Relaxed surfaces of AsCu6 (P63/m)

Miller indices refer to the conventional cell with roughly a = 6.8 Å, c = 4.2 Å. A slab's termination, or an adsorbate's site, needn't be the most stable one. Unless it was free, the lattice is the bulk crystal's, which may come from another functional.

A (11-21) slab (8 As and 48 Cu atoms), relaxed in r2SCAN:
56
Lattice="8.0363 0 0 -0.7535 8.0009 0 0 0 24.577" pbc="T T F"
As 2.227 7.008 7.158
Cu 3.884 5.204 7.511
As 5.547 3.296 7.712
Cu 5.823 6.869 7.662
Cu 7.436 4.906 7.973
Cu 7.25 1.28 8.127
Cu 0.111 7.388 8.301
Cu 1.146 2.936 8.367
Cu 2.796 0.983 8.629
Cu 1.749 5.316 8.808
Cu 3.761 7.147 9.041
Cu 3.47 3.404 9.173
Cu 5.12 1.528 9.446
Cu 5.399 5.168 9.448
Cu 7.078 3.199 9.755
Cu 6.104 7.596 9.939
Cu 0.774 1.261 10.098
As -0.255 5.641 10.428
Cu 1.677 7.311 10.458
Cu 1.492 3.681 10.7
Cu 3.381 5.391 10.871
Cu 3.101 1.74 11.024
Cu 4.988 3.436 11.252
Cu 4.049 7.816 11.401
As 6.704 1.488 11.633
Cu 5.672 5.88 11.851
Cu -0.369 7.577 12.027
Cu 7.354 3.925 12.189
Cu 1.352 5.639 12.388
Cu 1.039 1.987 12.55
Cu 3.033 3.684 12.726
As 2.755 0.076 12.944
Cu 4.656 1.748 13.176
Cu 3.717 6.128 13.325
Cu 5.605 7.824 13.553
Cu 5.325 4.173 13.706
Cu 7.214 5.883 13.877
Cu 7.028 2.253 14.119
As 0.924 3.923 14.149
Cu 0.649 0.302 14.479
Cu 2.601 1.968 14.638
Cu 1.628 6.365 14.822
Cu 4.339 0.035 15.131
Cu 3.306 4.396 15.129
Cu 5.236 6.16 15.404
Cu 4.945 2.417 15.536
Cu 6.956 4.248 15.769
Cu 6.663 0.58 15.948
Cu -0.476 6.628 16.21
Cu 0.558 2.176 16.276
Cu 2.209 0.283 16.45
Cu 1.269 4.658 16.604
Cu 2.883 2.695 16.915
As 3.158 6.268 16.865
Cu 4.822 4.36 17.066
As 6.478 2.556 17.419

A (0001) slab (6 As and 36 Cu atoms), relaxed in r2SCAN:
42
Lattice="6.8623 0 0 -3.4312 5.943 0 0 0 24.5953" pbc="T T F"
As 0 3.962 6.955
Cu 3.922 0.555 7.092
Cu -0.466 1.39 7.113
Cu 1.951 2.268 7.092
Cu 4.42 3.119 7.092
Cu 2.46 4.844 7.113
Cu -1.994 5.651 7.113
As 3.431 1.981 9.136
Cu 5.427 0.296 9.169
Cu 0.974 1.095 9.169
Cu -0.944 2.842 9.155
Cu 1.442 3.705 9.155
Cu 3.893 4.552 9.169
Cu -0.498 5.34 9.155
Cu 3.943 0.559 11.237
Cu -0.472 1.381 11.249
Cu 1.944 2.249 11.237
Cu 4.407 3.135 11.237
Cu 2.471 4.843 11.249
Cu -1.999 5.661 11.249
As 0 3.962 11.288
Cu 5.43 0.282 13.347
Cu 0.96 1.1 13.347
As 3.431 1.981 13.308
Cu 3.903 4.562 13.347
Cu -0.976 2.808 13.358
Cu 1.488 3.694 13.358
Cu -0.511 5.384 13.358
Cu 3.929 0.603 15.441
Cu -0.462 1.391 15.427
Cu 1.989 2.238 15.441
Cu 4.375 3.101 15.441
Cu 2.457 4.848 15.427
Cu -1.995 5.647 15.427
As 0 3.962 15.459
Cu 5.426 0.291 17.482
Cu 0.971 1.099 17.482
Cu -0.989 2.824 17.503
Cu 1.48 3.675 17.503
Cu 3.897 4.553 17.482
Cu -0.491 5.388 17.503
As 3.431 1.981 17.64

A (10-10) slab (4 As and 24 Cu atoms), relaxed in r2SCAN with the first 11 atoms held:
28
Lattice="4.1821 0 0 0 6.8623 0 0 0 25.4628" pbc="T T F"
Cu 3.137 5.43 10.487
Cu 1.046 3.947 10.77
Cu 3.137 0.959 11.307
Cu 1.046 6.389 11.587
As 3.137 3.431 12.188
Cu 1.046 1.945 12.45
Cu 3.137 5.892 13.013
Cu 1.046 4.401 13.343
Cu 3.137 1.486 13.906
As 1.046 0 14.169
Cu 3.137 3.904 14.769
Cu 3.137 2.35 7.393
Cu 1.046 0.995 7.596
As 1.046 3.475 7.989
Cu 3.137 4.873 8.07
Cu 3.137 0.392 8.847
Cu 1.046 5.865 9.056
Cu 3.137 2.92 9.753
Cu 1.046 1.47 9.956
Cu 1.046 2.459 15.038
Cu 3.137 6.398 15.612
Cu 1.046 4.883 15.794
Cu 3.137 1.989 16.525
Cu 1.046 0.604 16.798
Cu 3.137 4.41 17.244
Cu 1.046 3.051 17.418
As 3.137 6.764 18.085
Cu 1.046 5.432 18.161

A (11-20) slab (8 As and 48 Cu atoms), relaxed in r2SCAN with the first 22 atoms held:
56
Lattice="4.1821 0 0 0 11.8859 0 0 0 27.8111" pbc="T T F"
Cu 1.046 3.137 11.476
Cu 3.137 7.043 11.487
Cu 1.046 0.563 11.931
Cu 3.137 4.562 11.973
As 3.137 1.981 12.446
As 1.046 9.905 12.446
Cu 1.046 7.324 12.92
Cu 3.137 11.323 12.962
Cu 1.046 4.843 13.406
Cu 3.137 8.749 13.416
Cu 1.046 2.243 13.932
Cu 3.137 6.223 13.879
Cu 3.137 3.7 14.392
Cu 1.046 11.605 14.445
Cu 3.137 1.1 14.919
Cu 1.046 9.08 14.908
Cu 1.046 6.506 15.362
Cu 3.137 10.505 15.404
As 1.046 3.962 15.878
As 3.137 7.924 15.878
Cu 1.046 1.381 16.351
Cu 3.137 5.38 16.393
Cu 1.046 2.064 7.247
Cu 3.137 3.346 7.678
Cu 1.046 11.555 7.75
Cu 3.137 0.957 8.073
Cu 1.046 9.1 8.226
Cu 3.137 10.426 8.549
As 1.046 4.087 8.721
Cu 1.046 6.559 8.735
As 3.137 7.9 8.83
Cu 3.137 5.332 9.527
Cu 1.046 1.396 9.57
Cu 1.046 10.783 10.041
Cu 3.137 2.808 10.067
Cu 3.137 0.253 10.478
Cu 1.046 8.186 10.599
Cu 3.137 9.563 10.917
Cu 1.046 5.635 11.054
Cu 3.137 2.792 16.898
Cu 1.046 10.756 16.884
Cu 3.137 0.296 17.264
Cu 1.046 8.217 17.424
Cu 3.137 9.61 17.72
Cu 1.046 5.635 17.817
Cu 3.137 7 18.292
Cu 1.046 3.088 18.466
Cu 1.046 0.601 18.779
Cu 3.137 4.477 18.857
As 3.137 1.936 19.308
As 1.046 9.959 19.506
Cu 3.137 11.288 19.56
Cu 1.046 7.416 19.804
Cu 1.046 5.023 20.126
Cu 3.137 8.744 20.089
Cu 3.137 6.288 20.561

A (12-30) slab (10 As and 60 Cu atoms), relaxed in r2SCAN:
70
Lattice="4.1821 0 0 0 18.156 0 0 0 23.9252" pbc="T T F"
As 1.046 16.817 7.08
Cu 1.046 14.206 7.197
Cu 1.046 1.272 7.329
Cu 1.046 3.945 7.298
Cu 1.046 6.522 7.299
Cu 1.046 9.056 7.259
Cu 1.046 11.684 7.254
As 3.137 2.589 7.621
Cu 3.137 5.246 7.832
Cu 3.137 10.36 7.771
Cu 3.137 12.946 7.773
Cu 3.137 15.552 7.784
Cu 3.137 18.062 7.83
Cu 3.137 7.798 7.856
Cu 1.046 15.593 9.311
Cu 1.046 2.574 9.433
Cu 1.046 5.26 9.369
Cu 1.046 7.796 9.396
Cu 1.046 12.976 9.38
Cu 1.046 18.094 9.391
As 1.046 10.396 9.455
Cu 3.137 1.284 9.995
Cu 3.137 3.896 9.963
Cu 3.137 6.508 10.059
Cu 3.137 9.096 10.129
Cu 3.137 11.663 10.141
As 3.137 14.25 10.108
Cu 3.137 16.861 10.104
Cu 1.046 1.237 11.522
As 1.046 3.911 11.555
Cu 1.046 6.501 11.589
Cu 1.046 14.261 11.6
Cu 1.046 16.861 11.58
Cu 1.046 9.097 11.686
Cu 1.046 11.665 11.706
Cu 3.137 0.006 12.219
Cu 3.137 2.575 12.24
Cu 3.137 5.171 12.337
Cu 3.137 12.966 12.345
Cu 3.137 15.566 12.325
As 3.137 7.761 12.37
Cu 3.137 10.435 12.403
Cu 1.046 0.009 13.785
Cu 1.046 2.576 13.796
Cu 1.046 12.967 13.821
As 1.046 15.578 13.817
Cu 1.046 5.163 13.867
Cu 1.046 10.388 13.93
Cu 1.046 7.776 13.963
As 3.137 1.276 14.47
Cu 3.137 3.876 14.529
Cu 3.137 9.097 14.492
Cu 3.137 11.734 14.534
Cu 3.137 16.852 14.545
Cu 3.137 6.412 14.556
Cu 3.137 14.235 14.614
Cu 1.046 3.874 16.069
Cu 1.046 6.426 16.093
Cu 1.046 11.766 16.095
Cu 1.046 14.276 16.141
Cu 1.046 1.311 16.154
Cu 1.046 16.882 16.152
As 1.046 9.082 16.304
Cu 3.137 5.149 16.626
Cu 3.137 7.726 16.627
Cu 3.137 10.4 16.596
Cu 3.137 2.616 16.666
Cu 3.137 15.622 16.728
Cu 3.137 18.144 16.671
As 3.137 13.011 16.845

A (21-30) slab (10 As and 60 Cu atoms), relaxed in r2SCAN:
70
Lattice="4.1821 0 0 0 18.156 0 0 0 25.8319" pbc="T T F"
Cu 1.046 5.95 7.259
Cu 3.137 7.27 7.415
As 1.046 10.444 7.744
Cu 3.137 11.779 8.079
Cu 1.046 3.635 8.197
Cu 3.137 5.005 8.222
Cu 1.046 14.678 8.489
Cu 1.046 8.027 8.585
Cu 3.137 9.415 8.729
Cu 3.137 16.042 8.672
As 3.137 2.602 9.008
Cu 1.046 1.236 9.21
Cu 1.046 12.384 9.305
Cu 1.046 5.664 9.645
Cu 3.137 13.77 9.556
As 1.046 16.928 9.559
Cu 3.137 7.064 9.824
Cu 3.137 0.149 10.172
Cu 1.046 10.022 10.214
Cu 3.137 11.48 10.54
Cu 1.046 3.216 10.7
Cu 3.137 4.615 10.716
Cu 1.046 14.4 10.909
Cu 3.137 15.906 11.105
Cu 1.046 7.609 11.18
As 3.137 9.059 11.432
Cu 1.046 0.787 11.657
Cu 3.137 2.216 11.683
Cu 1.046 12.083 11.859
Cu 3.137 13.504 12.053
As 1.046 5.18 12.257
Cu 3.137 6.616 12.382
Cu 1.046 16.548 12.367
Cu 3.137 17.994 12.673
Cu 1.046 9.63 12.789
Cu 3.137 11.12 13.043
Cu 1.046 2.756 13.159
Cu 1.046 14.133 13.45
Cu 3.137 4.202 13.465
As 3.137 15.57 13.575
Cu 1.046 7.246 13.779
Cu 3.137 8.667 13.973
Cu 1.046 0.377 14.149
Cu 3.137 1.807 14.175
As 1.046 11.691 14.4
Cu 1.046 4.844 14.727
Cu 3.137 13.141 14.652
Cu 3.137 6.35 14.923
Cu 1.046 16.134 15.116
Cu 3.137 17.533 15.132
Cu 1.046 9.269 15.292
Cu 3.137 10.728 15.618
Cu 1.046 2.444 15.66
Cu 1.046 13.686 16.008
Cu 3.137 15.086 16.187
As 3.137 3.822 16.273
Cu 1.046 6.98 16.276
Cu 3.137 8.366 16.527
Cu 3.137 1.358 16.622
As 1.046 18.148 16.824
Cu 1.046 11.335 17.103
Cu 1.046 4.708 17.16
Cu 3.137 12.723 17.247
Cu 3.137 6.072 17.343
Cu 1.046 15.745 17.61
Cu 3.137 17.114 17.635
Cu 1.046 8.97 17.753
As 3.137 10.306 18.088
Cu 1.046 13.48 18.417
Cu 3.137 14.8 18.573
